Relaxed structures from a DFT study of these cases:
- a Si dangling bond (backed by two Si and one O) with added OH near the interface of La-doped HfO2/SiO2 on Si(001)
- a Si dangling bond (backed by two Si and one O) near the interface of La-doped HfO2/SiO2 on Si(001)

They can include metastable forms and reference structures, such as a clean host or a free molecule. Learned potentials proposed many of the starting structures, and made any amorphous part.

A periodic cell (H4Hf29La4O129Si122), relaxed in r2SCAN:
288
Lattice="10.8885 0 0 0 10.8885 0 -0.2157 0.2866 38.3443" pbc="T T T"
Si 7.345 1.492 0.136
Si 6.428 6.614 0.341
Si 3.552 9.479 0.281
Si 9.244 3.966 0.46
Si 4.298 4.351 0.51
Si 1.64 7.015 0.454
Si 9.949 10.037 0.485
Si 0.688 0.959 0.604
Si 5.523 2.619 1.487
Si 5.309 8.33 1.517
Si 10.872 8.208 1.647
Si 8.007 5.497 1.708
Si 2.498 0.035 1.771
Si 8.247 0.085 1.783
Si 10.756 2.781 1.809
Si 2.774 5.526 1.85
Si 4.034 1.413 2.933
Si 6.719 4.046 3.035
Si 9.441 6.872 2.984
Si 6.727 9.595 2.952
Si 1.314 4.145 3.073
Si 4.081 6.981 3.103
Si 9.437 1.482 3.235
Si 1.253 9.53 3.163
Si 5.364 0.056 4.345
Si 2.696 2.765 4.378
Si 5.397 5.498 4.383
Si 10.804 5.521 4.384
Si 8.082 8.231 4.352
Si 10.811 0.054 4.49
Si 8.046 2.811 4.521
Si 2.663 8.228 4.492
Si 4.011 4.157 5.749
Si 1.333 1.417 5.789
Si 6.681 1.402 5.793
Si 9.463 4.179 5.794
Si 6.768 6.849 5.754
Si 1.275 6.85 5.79
Si 4.035 9.613 5.784
Si 9.42 9.573 5.775
Si 5.344 2.794 7.138
Si 10.826 2.792 7.122
Si 2.643 5.486 7.129
Si 5.39 8.217 7.112
Si 10.805 8.232 7.134
Si 8.072 10.932 7.129
Si 2.679 0.062 7.163
Si 8.115 5.525 7.163
Si 4.004 1.441 8.525
Si 9.445 1.417 8.471
Si 1.29 4.139 8.498
Si 6.732 4.142 8.495
Si 4.015 6.858 8.476
Si 9.469 6.888 8.519
Si 1.294 9.582 8.504
Si 6.732 9.58 8.497
Si 5.395 0.08 9.85
Si 10.832 0.092 9.843
Si 8.065 2.748 9.852
Si 2.62 2.778 9.873
Si -0.051 5.518 9.851
Si 5.37 5.506 9.855
Si 2.658 8.199 9.86
Si 8.094 8.238 9.863
Si 9.463 4.12 11.141
Si 3.999 4.128 11.202
Si 6.74 6.867 11.218
Si 4.034 9.601 11.171
Si 9.453 9.637 11.18
Si 1.274 1.439 11.269
Si 6.7 1.423 11.291
Si 1.316 6.832 11.258
Si 8.1 5.423 12.498
Si 10.815 8.276 12.503
Si 5.261 2.776 12.646
Si 10.767 2.836 12.602
Si 2.672 5.414 12.631
Si 5.391 8.275 12.55
Si 2.705 10.947 12.555
Si 8.131 10.969 12.612
Si 9.483 6.819 13.762
Si 6.697 4.143 13.914
Si 4.052 6.871 13.87
Si 1.3 9.63 13.866
Si 9.425 1.5 14.009
Si 6.768 9.606 13.962
Si 3.901 1.409 14.105
Si 1.292 4.051 14.073
Si 0.31 0.455 15.108
Si 0.226 5.842 15.142
Si 7.939 7.907 15.108
Si 2.482 8.044 15.127
Si 5.633 5.781 15.212
Si 5.616 0.292 15.297
Si 7.769 2.613 15.335
Si 1.979 2.164 15.434
O 1.35 6.953 15.577
O 6.797 6.869 15.672
O 6.695 1.441 15.772
H 5.028 5.213 16.444
O 8.879 8.368 16.37
H -0.093 10.843 16.439
O 3.18 8.573 16.507
O 10.465 5.434 16.576
O 8.217 3.409 16.694
O 5.046 10.47 16.657
O 2.024 2.349 17.103
Si 3.792 9.771 17.389
O 2.635 10.825 17.701
Si 8.904 8.313 17.971
Si 8.137 3.959 18.212
Si 10.515 5.628 18.161
Si 1.909 1.244 18.325
O 7.236 5.302 18.365
O 7.422 7.971 18.507
O 9.425 9.741 18.466
O 0.361 0.819 18.633
O 9.879 7.104 18.574
O 9.62 4.403 18.72
O 1.109 5.595 18.8
O 4.317 9.159 18.795
O 7.512 2.794 19.116
O 5.186 6.693 19.095
Si 6.808 6.624 19.202
Si 10.304 10.679 19.46
O 2.583 1.678 19.726
Si 4.273 7.845 19.766
O 5.728 0.967 19.9
O 2.8 7.216 20.04
Si 2.049 5.772 20.107
O 3.21 4.653 20.153
Si 6.562 2.272 20.308
O 0.328 9.567 20.259
O 9.369 0.578 20.48
O 5.585 3.552 20.699
O 7.285 6.67 20.744
O 2.879 9.878 20.888
O 5.107 8.457 21.038
Hf 4.755 10.591 21.081
O 0.581 3.096 21.248
Si 4.266 4.285 21.329
O 1.054 5.66 21.411
La 9.93 7.406 21.482
Si 1.412 9.775 21.495
O 9.482 4.997 21.572
O 8.464 9.179 21.648
Hf 2.115 1.948 21.668
O 7.451 2.088 21.657
Si 0.037 4.408 21.971
O 4.921 5.557 22.085
O 1.077 0.3 22.244
Hf 8.361 0.274 22.155
O 3.931 0.942 22.337
Hf 6.785 8.288 22.327
O 3.447 3.412 22.408
O 1.083 8.538 22.433
O 6.311 10.398 22.388
La 7.331 4.585 22.508
O 7.828 6.8 23.151
O 9.63 0.549 23.587
O -0.005 4.144 23.555
O 2.643 6.804 23.689
O 10.216 7.414 23.761
O 5.291 8.127 23.833
O 1.955 1.986 23.934
Hf 4.487 6.364 23.923
O 5.788 2.584 24.075
Hf 3.998 1.777 24.209
O 7.571 9.114 24.339
Hf 1.152 7.861 24.442
O 6.205 5.169 24.474
Hf 0.48 0.802 24.561
O 1.357 9.906 24.948
Hf 8.642 7.474 24.974
O 4.166 10.821 25.008
Hf 5.866 9.734 25.252
O 0.797 6.032 25.447
Hf 10.714 4.291 25.521
O 8.995 5.479 25.572
O 10.381 2.162 25.74
Hf 5.986 3.683 25.788
O 4.178 5.85 25.86
O 4.202 2.689 26.175
O 9.853 8.463 26.246
O 2.251 7.928 26.299
O 7.698 2.985 26.411
O 4.811 8.677 26.566
Hf 2.775 9.873 26.56
O 6.665 10.907 26.635
O 1.882 0.875 26.711
O 1.53 3.988 26.805
Hf 2.318 5.931 26.785
O 7.427 7.397 26.817
Hf 9.159 1.986 27.437
O 6.313 5.043 27.363
Hf 5.392 6.865 27.35
O 9.878 4.098 27.531
Hf 8.299 5.455 27.539
O 9.681 10.913 27.727
Hf 3.176 1.99 27.814
O 4.062 10.9 27.939
Hf 9.009 8.794 27.996
O 3.791 5.961 28.293
O 1.074 6.137 28.402
O 1.723 9.564 28.411
Hf 6.144 0.353 28.519
O 9.232 6.814 28.692
O -0.148 2.144 28.804
Hf 0.668 4.06 28.804
O 7.61 1.782 28.94
O 5.035 2.134 29.043
O 7.409 9.61 29.017
Hf 0.351 11.061 29.144
O 2.511 3.395 29.153
O 5.774 7.234 29.29
O 8.035 4.646 29.427
O 10.349 9.166 29.485
O 2.265 0.929 29.571
Hf 1.151 7.734 29.702
O 3.214 8.024 29.814
Hf 3.246 10.043 29.966
Hf 6.699 3.297 30.126
O 5.252 10.227 30.139
Hf 4.129 6.178 30.241
O 5.106 4.44 30.517
Hf 6.461 8.639 30.624
O -0.056 4.65 30.653
O 2.165 5.816 30.834
Hf 9.079 5.903 30.808
O 8.098 7.625 30.899
O 10.712 7.156 31.025
La 3.585 2.353 31.141
O -0.085 0.537 31.155
O 1.496 9.254 31.191
O 6.106 2.017 31.648
O 1.184 2.917 31.739
O 5.11 7.443 31.743
O 7.858 4.279 31.839
Si 1.34 4.697 31.793
O 3.352 10.896 31.859
La 9.765 8.983 31.982
Si 0.058 1.797 32.168
O 9.445 2.344 32.288
O 7.241 9.611 32.44
O 2.954 4.327 32.52
O 9.255 6.551 32.934
Si 8.486 3.394 33.052
Hf 2.289 9.703 33.058
O 0.669 5.247 33.151
Si 6.028 1.978 33.273
Si 4.632 7.448 33.31
O 3.099 7.937 33.355
O 4.819 3.049 33.615
O 0.541 1.336 33.671
O 4.8 5.875 33.748
O 5.768 0.472 33.806
Si 3.974 4.465 33.77
O 7.383 2.568 33.901
Si 10.148 5.614 33.866
O 0.3 9.734 33.867
Si 6.481 9.875 33.858
O 9.334 4.228 34.125
O 5.507 8.578 34.087
O 3.067 10.668 34.616
Si 0.051 11.098 34.762
O 9.432 0.562 35.241
O 3.226 4.46 35.173
O 7.428 9.895 35.184
O 10.496 6.193 35.331
Si 2.624 0.412 36.007
O 2.757 2.03 36.022
O 1.002 11.014 36.07
Si 8.26 10.825 36.217
Si 2.495 3.589 36.306
O 0.941 4.063 36.334
Si 0.088 5.411 36.66
H 7.53 7.113 36.843
O 7.259 0.975 37.012
O 3.47 10.646 37.24
O 9.083 9.978 37.337
O 6.882 7.594 37.365
O 9.669 5.005 37.509
O 0.958 6.478 37.483
H 0.838 1.803 37.639
O 3.166 3.96 37.707
O 8.025 3.112 38.195
O 5.115 5.755 38.221
O 2.411 8.475 38.223

A periodic cell (H4Hf29La4O129Si122), relaxed in r2SCAN:
288
Lattice="10.8885 0 0 0 10.8885 0 -0.2157 0.2866 38.3443" pbc="T T T"
Si 7.348 1.503 0.146
Si 6.436 6.609 0.316
Si 3.548 9.487 0.295
Si 9.251 3.973 0.463
Si 4.291 4.359 0.518
Si 1.639 7.019 0.457
Si 9.954 10.047 0.504
Si 0.689 0.97 0.616
Si 5.528 2.633 1.494
Si 5.315 8.332 1.51
Si 8.011 5.512 1.698
Si 10.874 8.213 1.653
Si 2.499 0.046 1.781
Si 8.248 0.094 1.795
Si 10.753 2.788 1.823
Si 2.768 5.531 1.858
Si 4.038 1.423 2.939
Si 6.727 4.061 3.036
Si 9.44 6.88 2.987
Si 6.726 9.599 2.954
Si 1.312 4.151 3.084
Si 4.084 6.987 3.102
Si 9.44 1.487 3.247
Si 1.255 9.535 3.169
Si 5.366 0.062 4.348
Si 2.698 2.772 4.385
Si 5.4 5.506 4.386
Si 10.802 5.529 4.389
Si 8.082 8.238 4.356
Si 10.814 0.058 4.499
Si 8.048 2.822 4.526
Si 2.668 8.234 4.495
Si 1.335 1.423 5.795
Si 6.683 1.41 5.796
Si 4.014 4.164 5.754
Si 9.465 4.187 5.802
Si 1.277 6.857 5.793
Si 6.769 6.856 5.759
Si 4.038 9.619 5.789
Si 9.421 9.577 5.782
Si 5.346 2.8 7.143
Si 10.829 2.798 7.128
Si 2.645 5.493 7.133
Si 5.392 8.224 7.118
Si 10.808 8.238 7.139
Si 8.074 10.94 7.134
Si 2.682 0.068 7.169
Si 8.116 5.532 7.169
Si 4.007 1.447 8.53
Si 9.447 1.423 8.477
Si 1.293 4.145 8.504
Si 6.734 4.148 8.501
Si 4.017 6.864 8.481
Si 9.471 6.894 8.525
Si 1.297 9.587 8.51
Si 6.734 9.586 8.502
Si -0.054 0.098 9.849
Si 5.397 0.086 9.856
Si 2.623 2.784 9.879
Si 8.067 2.754 9.858
Si -0.049 5.524 9.857
Si 5.372 5.512 9.86
Si 2.66 8.205 9.866
Si 8.096 8.245 9.869
Si 9.466 4.125 11.147
Si 4.002 4.133 11.208
Si 6.742 6.873 11.223
Si 4.037 9.607 11.177
Si 9.456 9.642 11.186
Si 1.276 1.444 11.275
Si 6.703 1.428 11.297
Si 1.319 6.837 11.265
Si 8.102 5.429 12.504
Si -0.07 8.281 12.51
Si 10.771 2.841 12.608
Si 2.675 5.419 12.637
Si 5.394 8.28 12.556
Si 2.707 10.952 12.561
Si 8.134 10.974 12.617
Si 5.264 2.781 12.652
Si 9.486 6.824 13.768
Si 6.7 4.148 13.92
Si 4.056 6.876 13.876
Si 1.304 9.635 13.874
Si 9.429 1.504 14.014
Si 6.772 9.61 13.968
Si 3.905 1.413 14.112
Si 1.296 4.055 14.079
Si 0.314 0.461 15.115
Si 0.23 5.846 15.147
Si 7.942 7.911 15.114
Si 2.486 8.048 15.134
Si 5.637 5.786 15.218
Si 5.62 0.296 15.303
Si 7.773 2.617 15.34
Si 1.983 2.168 15.441
O 1.353 6.957 15.584
O 6.8 6.873 15.68
O 6.698 1.445 15.779
H 5.031 5.218 16.45
O 8.883 8.37 16.377
H -0.091 10.85 16.446
O 3.186 8.575 16.514
O 10.47 5.436 16.582
O 8.223 3.41 16.699
O 5.052 10.473 16.663
O 2.029 2.351 17.111
Si 3.798 9.773 17.395
O 2.641 10.826 17.709
Si 8.91 8.314 17.977
Si 8.143 3.96 18.218
Si 10.521 5.628 18.166
Si 1.915 1.246 18.332
O 7.242 5.303 18.37
O 7.428 7.973 18.516
O 9.433 9.741 18.473
O 0.368 0.82 18.643
O 9.885 7.105 18.581
O 9.626 4.404 18.727
O 1.115 5.595 18.805
O 4.322 9.161 18.803
O 7.518 2.794 19.122
O 5.192 6.693 19.1
Si 6.814 6.625 19.208
Si 10.31 10.679 19.467
O 2.591 1.678 19.734
Si 4.279 7.845 19.771
O 5.733 0.967 19.906
O 2.805 7.217 20.044
Si 2.055 5.772 20.111
O 3.217 4.653 20.158
Si 6.567 2.272 20.313
O 0.333 9.567 20.27
O 9.374 0.577 20.486
O 5.591 3.552 20.704
O 7.29 6.668 20.751
O 2.883 9.879 20.898
O 5.112 8.456 21.044
Hf 4.761 10.59 21.087
O 0.59 3.094 21.257
Si 4.272 4.285 21.334
O 1.062 5.66 21.416
La 9.937 7.404 21.489
Si 1.417 9.775 21.505
O 9.49 4.994 21.582
Hf 2.124 1.947 21.676
O 7.456 2.087 21.662
O 8.47 9.177 21.654
Si 0.046 4.407 21.979
O 4.926 5.557 22.091
Hf 8.365 0.272 22.159
O 1.082 0.3 22.256
O 3.939 0.94 22.345
Hf 6.791 8.285 22.333
O 3.453 3.411 22.413
O 1.088 8.539 22.445
O 6.317 10.396 22.394
La 7.337 4.583 22.512
O 7.834 6.797 23.157
O 9.633 0.546 23.591
O 0.011 4.144 23.564
O 2.648 6.803 23.703
O 10.224 7.406 23.766
O 5.298 8.124 23.84
O 1.965 1.982 23.946
Hf 4.493 6.362 23.93
O 5.797 2.578 24.082
Hf 4.007 1.772 24.218
O 7.579 9.109 24.346
O 6.21 5.163 24.48
Hf 1.156 7.86 24.454
Hf 0.484 0.797 24.561
Hf 8.65 7.467 24.98
O 1.365 9.907 24.959
O 4.176 10.818 25.02
Hf 5.877 9.729 25.261
Hf 10.725 4.288 25.529
O 0.802 6.032 25.461
O 9.002 5.472 25.579
O 10.393 2.157 25.745
Hf 5.998 3.676 25.795
O 4.189 5.849 25.869
O 4.215 2.682 26.185
O 9.866 8.456 26.248
O 2.259 7.926 26.309
O 7.709 2.977 26.418
O 4.822 8.67 26.574
Hf 2.788 9.869 26.57
O 6.679 10.898 26.646
O 1.892 0.865 26.741
O 1.54 3.988 26.81
Hf 2.328 5.928 26.792
O 7.438 7.393 26.825
Hf 9.172 1.98 27.443
O 6.325 5.039 27.367
Hf 5.405 6.859 27.358
O 9.889 4.092 27.54
Hf 8.312 5.449 27.548
O 9.695 10.906 27.729
Hf 3.197 1.98 27.829
Hf 9.023 8.787 28
O 4.081 10.889 27.953
O 3.804 5.956 28.302
O 1.091 6.13 28.413
O 1.745 9.553 28.424
Hf 6.162 0.345 28.531
O 9.247 6.808 28.695
O -0.133 2.138 28.808
Hf 0.684 4.053 28.81
O 7.626 1.776 28.949
O 7.428 9.604 29.029
O 5.052 2.125 29.056
Hf 0.37 11.055 29.141
O 2.526 3.385 29.16
O 5.79 7.229 29.3
O 8.044 4.642 29.435
O 10.368 9.159 29.484
O 2.284 0.919 29.587
Hf 1.166 7.729 29.707
O 3.229 8.015 29.832
Hf 3.265 10.034 29.979
Hf 6.714 3.288 30.14
Hf 4.144 6.168 30.249
O 5.271 10.219 30.154
O 5.118 4.429 30.531
Hf 6.478 8.628 30.634
O -0.043 4.64 30.659
O 2.187 5.792 30.847
Hf 9.095 5.892 30.817
O 8.118 7.621 30.901
O -0.159 7.147 31.027
O -0.074 0.524 31.151
La 3.599 2.344 31.155
O 1.509 9.242 31.204
O 6.12 1.998 31.657
O 1.193 2.903 31.742
O 7.865 4.265 31.846
Si 1.353 4.681 31.804
O 5.129 7.439 31.756
O 3.369 10.882 31.874
La 9.786 8.973 31.983
Si 0.063 1.784 32.165
O 9.451 2.332 32.28
O 2.961 4.302 32.545
O 7.258 9.586 32.475
O 9.266 6.53 32.928
Si 8.498 3.38 33.056
Hf 2.302 9.688 33.068
O 0.68 5.238 33.156
Si 6.044 1.959 33.282
Si 4.647 7.429 33.319
O 3.117 7.924 33.368
O 4.835 3.029 33.623
O 0.536 1.322 33.671
O 4.817 5.856 33.747
O 5.784 0.454 33.822
Si 3.992 4.446 33.783
O 7.4 2.548 33.907
Si 10.157 5.601 33.872
O 0.313 9.718 33.873
Si 6.488 9.855 33.883
O 9.351 4.211 34.127
O 5.521 8.548 34.124
O 3.068 10.658 34.63
Si 0.05 11.082 34.761
O 9.417 0.524 35.218
O 3.27 4.453 35.199
O 10.511 6.19 35.328
O 7.388 9.864 35.252
Si 2.619 0.411 36.015
O 2.758 2.026 36.024
O 0.995 11.017 36.074
Si 8.261 10.826 36.234
Si 2.507 3.587 36.315
O 0.96 4.071 36.318
Si 0.101 5.414 36.659
H 6.637 7.959 36.665
O 7.262 0.984 37.019
O 3.467 10.646 37.247
O 7.038 7.408 37.344
O 9.085 9.993 37.356
O 9.708 4.978 37.52
O 0.973 6.484 37.479
H 0.835 1.81 37.647
O 3.16 3.946 37.728
O 8.03 3.118 38.203
O 5.089 5.774 38.218
O 2.412 8.481 38.235

A periodic cell (H4Hf29La4O129Si122), relaxed in r2SCAN:
288
Lattice="10.8885 0 0 0 10.8885 0 -0.2157 0.2866 38.3443" pbc="T T T"
Si 7.34 1.509 0.146
Si 6.44 6.615 0.309
Si 3.558 9.483 0.281
Si 1.643 7.019 0.449
Si 9.248 3.974 0.463
Si 4.301 4.366 0.505
Si 9.925 10.028 0.494
Si 0.667 0.957 0.588
Si 5.523 2.635 1.49
Si 5.317 8.332 1.51
Si 10.871 8.207 1.647
Si 8.009 5.508 1.705
Si 2.49 0.043 1.756
Si 8.239 0.096 1.795
Si 10.751 2.779 1.811
Si 2.773 5.531 1.848
Si 4.027 1.421 2.926
Si 6.722 4.058 3.036
Si 9.439 6.876 2.987
Si 6.721 9.599 2.956
Si 1.313 4.146 3.069
Si 4.084 6.986 3.098
Si 9.438 1.486 3.243
Si 1.252 9.538 3.156
Si 5.357 0.063 4.341
Si 2.695 2.77 4.377
Si 5.397 5.504 4.384
Si 10.804 5.522 4.382
Si 8.081 8.236 4.354
Si 10.812 0.056 4.493
Si 8.045 2.818 4.522
Si 2.663 8.234 4.485
Si 4.011 4.161 5.749
Si 1.333 1.421 5.789
Si 6.678 1.407 5.79
Si 9.463 4.184 5.795
Si 1.276 6.855 5.785
Si 6.767 6.854 5.755
Si 4.033 9.617 5.782
Si 9.42 9.576 5.777
Si 5.343 2.799 7.138
Si 10.826 2.796 7.122
Si 2.643 5.491 7.127
Si 5.388 8.223 7.112
Si 10.806 8.234 7.133
Si 8.071 10.938 7.128
Si 2.679 0.067 7.164
Si 8.115 5.53 7.163
Si 4.004 1.445 8.525
Si 9.444 1.421 8.471
Si 1.29 4.144 8.498
Si 6.732 4.146 8.495
Si 4.015 6.862 8.475
Si 9.469 6.891 8.519
Si 1.294 9.585 8.504
Si 6.731 9.584 8.496
Si 5.395 0.084 9.85
Si 10.831 0.095 9.842
Si 2.62 2.782 9.873
Si 8.065 2.752 9.853
Si -0.051 5.521 9.852
Si 5.37 5.51 9.854
Si 2.658 8.203 9.86
Si 8.094 8.243 9.862
Si 9.464 4.123 11.142
Si 4 4.131 11.202
Si 6.741 6.87 11.217
Si 4.035 9.605 11.171
Si 9.453 9.64 11.18
Si 1.274 1.442 11.268
Si 6.701 1.426 11.292
Si 1.317 6.835 11.259
Si 8.1 5.427 12.498
Si 5.392 8.278 12.55
Si 10.816 8.278 12.503
Si 5.262 2.779 12.646
Si 10.768 2.839 12.602
Si 2.673 5.417 12.631
Si 2.705 10.951 12.554
Si 8.132 10.972 12.612
Si 9.484 6.822 13.762
Si 6.698 4.146 13.914
Si 4.054 6.874 13.869
Si 1.301 9.633 13.866
Si 9.427 1.502 14.009
Si 6.77 9.608 13.962
Si 3.902 1.411 14.106
Si 1.294 4.053 14.073
Si 0.311 0.458 15.109
Si 0.228 5.844 15.142
Si 7.94 7.91 15.109
Si 2.484 8.047 15.126
Si 5.634 5.784 15.213
Si 5.618 0.293 15.297
Si 7.771 2.615 15.335
Si 1.981 2.166 15.435
O 1.351 6.955 15.576
O 6.798 6.872 15.673
O 6.696 1.443 15.772
H 5.028 5.216 16.444
O 8.881 8.369 16.371
H -0.093 10.845 16.44
O 3.183 8.574 16.506
O 10.47 5.434 16.577
O 8.22 3.409 16.694
O 5.05 10.47 16.657
O 2.027 2.349 17.105
Si 3.796 9.771 17.389
O 2.64 10.825 17.701
Si 8.907 8.312 17.972
Si 8.141 3.958 18.213
Si 10.52 5.627 18.162
Si 1.913 1.244 18.326
O 7.24 5.3 18.366
O 7.426 7.97 18.509
O 9.43 9.74 18.468
O 0.366 0.818 18.635
O 9.883 7.103 18.574
O 9.624 4.402 18.72
O 1.113 5.594 18.801
O 4.32 9.156 18.795
O 7.518 2.792 19.117
O 5.19 6.691 19.097
Si 6.813 6.623 19.204
Si 10.309 10.677 19.462
O 2.588 1.676 19.727
Si 4.277 7.844 19.767
O 5.733 0.965 19.901
O 2.804 7.214 20.041
Si 2.053 5.77 20.109
O 3.216 4.652 20.154
Si 6.568 2.27 20.309
O 0.334 9.564 20.26
O 9.375 0.575 20.483
O 5.59 3.55 20.699
O 7.29 6.668 20.746
O 2.885 9.874 20.889
O 5.112 8.456 21.038
Hf 4.761 10.589 21.084
O 0.586 3.093 21.25
Si 4.271 4.282 21.329
O 1.06 5.657 21.413
La 9.935 7.403 21.484
Si 1.418 9.772 21.496
O 9.487 4.995 21.571
Hf 2.12 1.946 21.671
O 7.457 2.086 21.658
O 8.47 9.177 21.651
Si 0.041 4.405 21.973
O 4.927 5.554 22.086
O 1.083 0.296 22.245
Hf 8.367 0.271 22.158
O 3.936 0.939 22.339
Hf 6.791 8.285 22.329
O 3.451 3.41 22.408
O 1.087 8.534 22.434
O 6.317 10.396 22.389
La 7.337 4.582 22.509
O 7.834 6.797 23.153
O 9.636 0.545 23.589
O -0.003 4.139 23.557
O 2.65 6.801 23.689
O 10.222 7.41 23.763
O 5.296 8.123 23.834
O 1.96 1.983 23.935
Hf 4.493 6.359 23.924
O 5.792 2.579 24.077
Hf 4.002 1.772 24.213
O 7.576 9.111 24.341
Hf 1.158 7.855 24.443
O 6.21 5.164 24.476
Hf 0.487 0.797 24.565
O 1.362 9.9 24.948
Hf 8.647 7.471 24.977
O 4.171 10.815 25.01
Hf 5.871 9.728 25.255
O 0.804 6.025 25.447
Hf 10.719 4.286 25.523
O 9.001 5.475 25.575
O 10.386 2.157 25.743
Hf 5.992 3.678 25.79
O 4.183 5.846 25.861
O 4.208 2.684 26.178
O 9.857 8.46 26.249
O 2.254 7.922 26.302
O 7.704 2.98 26.411
O 4.814 8.671 26.568
Hf 2.779 9.868 26.562
O 6.669 10.902 26.639
O 1.89 0.872 26.704
O 1.535 3.982 26.808
Hf 2.323 5.925 26.787
O 7.43 7.393 26.819
Hf 9.163 1.98 27.439
O 6.319 5.039 27.364
Hf 5.397 6.86 27.353
O 9.882 4.092 27.533
Hf 8.304 5.451 27.541
O 9.685 10.908 27.732
Hf 3.179 1.985 27.815
O 4.064 10.894 27.942
Hf 9.011 8.79 27.999
O 3.796 5.954 28.296
O 1.078 6.13 28.403
O 1.722 9.561 28.412
Hf 6.147 0.349 28.522
O 9.237 6.81 28.693
O -0.146 2.138 28.809
Hf 0.671 4.055 28.807
O 7.613 1.778 28.941
O 5.037 2.129 29.044
O 7.412 9.606 29.02
O 2.514 3.388 29.157
Hf 0.351 11.056 29.155
O 5.778 7.231 29.293
O 8.04 4.641 29.428
O 10.349 9.162 29.491
O 2.267 0.922 29.572
Hf 1.151 7.73 29.7
O 3.214 8.018 29.81
Hf 3.249 10.037 29.966
Hf 6.702 3.293 30.127
O 5.255 10.222 30.142
Hf 4.13 6.174 30.243
O 5.108 4.436 30.519
Hf 6.465 8.634 30.627
O -0.052 4.641 30.657
O 2.169 5.806 30.837
Hf 9.083 5.896 30.812
O 8.101 7.62 30.9
O -0.172 7.148 31.024
La 3.588 2.347 31.143
O -0.079 0.528 31.167
O 1.499 9.245 31.193
O 6.112 2.01 31.646
O 1.186 2.908 31.749
O 5.109 7.445 31.743
O 7.858 4.274 31.841
Si 1.344 4.69 31.799
O 3.353 10.889 31.859
La 9.769 8.969 31.988
Si 0.056 1.792 32.178
O 9.444 2.339 32.284
O 7.249 9.605 32.449
O 2.955 4.317 32.525
O 9.26 6.543 32.931
Si 8.488 3.39 33.053
Hf 2.292 9.695 33.059
O 0.672 5.243 33.154
Si 6.033 1.973 33.271
Si 4.633 7.443 33.311
O 3.098 7.929 33.358
O 4.826 3.043 33.611
O 0.525 1.336 33.688
O 4.803 5.87 33.739
O 5.768 0.468 33.804
Si 3.982 4.46 33.769
O 7.39 2.557 33.901
Si 10.15 5.609 33.87
O 0.302 9.73 33.875
Si 6.476 9.871 33.859
O 9.34 4.221 34.125
O 5.5 8.579 34.087
O 3.07 10.67 34.612
Si 0.057 11.088 34.776
O 3.246 4.454 35.178
O 7.408 9.899 35.202
O 9.443 0.542 35.286
O 10.506 6.191 35.33
Si 2.635 0.409 36.007
O 2.76 2.026 36.028
O 1.014 11.001 36.08
Si 8.242 10.831 36.23
Si 2.505 3.588 36.306
O 0.955 4.065 36.327
Si 0.099 5.412 36.658
O 7.255 0.989 37.021
O 6.868 7.4 37.238
H 7.59 8.037 37.227
O 3.487 10.643 37.236
O 8.992 9.921 37.367
O 9.701 4.993 37.524
O 0.971 6.486 37.473
H 0.8 1.807 37.621
O 3.172 3.959 37.711
O 8.024 3.122 38.201
O 5.107 5.774 38.21
O 2.413 8.482 38.226
